Relaxed point defects in Hf5Ge4 (Pnma)

Each is one defect in a periodic cell, named by the atoms that it adds and removes. Nearby atoms may have rearranged, and its site needn't be the most stable one. Unless it was free, the lattice is the bulk crystal's, which may come from another functional.

One interstitial Ar atom (ArGe32Hf40), relaxed in r2SCAN with the lattice free:
73
Lattice="7.0372 0.0573 7.1008 -6.8835 13.4466 -0.0439 -13.8129 26.8227 14.1592" pbc="T T T"
Ar -3.68 7.264 0.653
Ge -1.241 3.345 1.06
Hf -5.87 11.789 1.137
Hf -6.772 14.725 2.269
Hf -2.196 8.445 2.372
Ge -4.77 12.896 3.275
Hf -4.632 10.055 3.489
Ge -2.166 6.143 3.723
Ge -6.521 16.808 4.328
Ge -2.104 10.104 4.554
Hf -4.408 15.114 4.693
Hf 0.001 8.016 4.774
Hf -3.485 12.168 5.808
Hf -8.063 18.434 5.836
Hf -10.409 21.436 5.777
Ge 3.887 3.375 6.264
Ge -5.486 13.986 6.839
Ge 1.035 6.051 6.888
Hf -1.124 10.102 7.04
Hf -5.64 16.766 7.107
Ge -1.237 12.944 7.28
Ge -8.217 20.686 7.268
Ge -10.608 23.553 7.827
Ge -8.194 16.78 8.134
Hf -12.757 25.22 8.213
Hf 1.047 8.422 8.285
Hf -3.223 14.765 8.31
Hf 3.563 5 8.509
Hf -13.71 28.12 9.34
Hf -2.357 11.855 9.384
Hf -6.819 18.891 9.42
Hf -9.226 21.847 9.412
Ge -4.754 16.636 9.679
Ge -0.239 10.169 9.802
Ge -4.7 20.748 10.443
Ge -11.676 26.324 10.357
Hf -2.122 16.776 10.635
Hf -11.53 23.536 10.588
Ge -1.991 14.013 10.865
Ge -9.059 19.595 10.887
Ge -13.444 30.229 11.452
Ge -8.945 23.695 11.559
Hf -4.41 18.481 11.818
Hf -6.888 21.508 11.805
Hf -11.328 28.487 11.835
Hf 0.035 12.211 11.887
Hf -17.096 35.081 12.528
Hf -10.433 25.592 12.92
Hf -0.893 15.125 13.003
Hf -14.871 31.923 13.005
Ge -5.464 23.576 13.085
Ge -3.056 16.771 13.404
Ge -5.498 19.633 13.937
Ge -12.417 27.4 13.954
Hf -8.026 23.555 14.123
Hf -12.535 30.244 14.187
Ge -14.731 34.26 14.277
Ge -8.166 26.365 14.393
Ge -17.533 37.021 14.921
Hf -5.627 21.906 15.343
Hf -10.169 28.175 15.428
Hf -3.274 18.908 15.451
Hf -13.674 32.322 16.431
Hf -9.247 25.226 16.538
Ge -11.555 30.261 16.699
Ge -7.102 23.567 16.899
Ge -11.529 34.168 17.427
Hf -9.019 30.266 17.714
Ge -8.894 27.432 17.959
Hf -11.361 31.968 18.941
Hf -6.865 25.603 18.977
Hf -7.778 28.538 20.068
Ge -12.375 36.92 20.167
